Relaxed surfaces of HfZrC2 (R-3m)

Miller indices refer to the conventional cell with roughly a = 3.3 Å, c = 16.2 Å. A slab's termination, or an adsorbate's site, needn't be the most stable one. Unless it was free, the lattice is the bulk crystal's, which may come from another functional.

A (0001) slab with Zr beyond the crystal's formula (C4Hf2Zr3), relaxed in r2SCAN:
9
Lattice="3.3063 0 0 -1.6532 2.8634 0 0 0 25.7986" pbc="T T F"
Zr 0 0 7.659
C 0 1.909 8.801
Hf 1.653 0.954 10.27
C 0 0 11.516
Zr 0 1.909 12.899
C 1.653 0.954 14.282
Hf 0 0 15.529
C 0 1.909 16.998
Zr 1.653 0.954 18.139
